Relaxed crystal structures

CaV3Sb4 (Fmmm), relaxed in r2SCAN:
{"group": "Fmmm", "cell": {"a": 5.673, "b": 10.084, "c": 24.122}, "sites": [["Ca", "8i", 0, 0, 0.1954], ["V", "16j", 0.25, 0.25, 0.0928], ["V", "8i", 0, 0, 0.5873], ["Sb", "8h", 0, 0.328, 0], ["Sb", "8i", 0, 0, 0.0645], ["Sb", "16m", 0, 0.3441, 0.1821]]}

CaV3Sb4 (Fmmm), relaxed in PBEsol:
{"group": "Fmmm", "cell": {"a": 5.539, "b": 9.655, "c": 23.74}, "sites": [["Ca", "8i", 0, 0, 0.1939], ["V", "16j", 0.25, 0.25, 0.093], ["V", "8i", 0, 0, 0.5903], ["Sb", "8h", 0, 0.3305, 0], ["Sb", "8i", 0, 0, 0.0638], ["Sb", "16m", 0, 0.3396, 0.1839]]}

CaTi2VSb4 (Fmmm), relaxed in r2SCAN:
{"group": "Fmmm", "cell": {"a": 5.805, "b": 9.984, "c": 24.291}, "sites": [["Ca", "8i", 0, 0, 0.1958], ["Ti", "16j", 0.25, 0.25, 0.0924], ["V", "8i", 0, 0, 0.5905], ["Sb", "8h", 0, 0.3366, 0], ["Sb", "8i", 0, 0, 0.0656], ["Sb", "16m", 0, 0.3411, 0.1825]]}
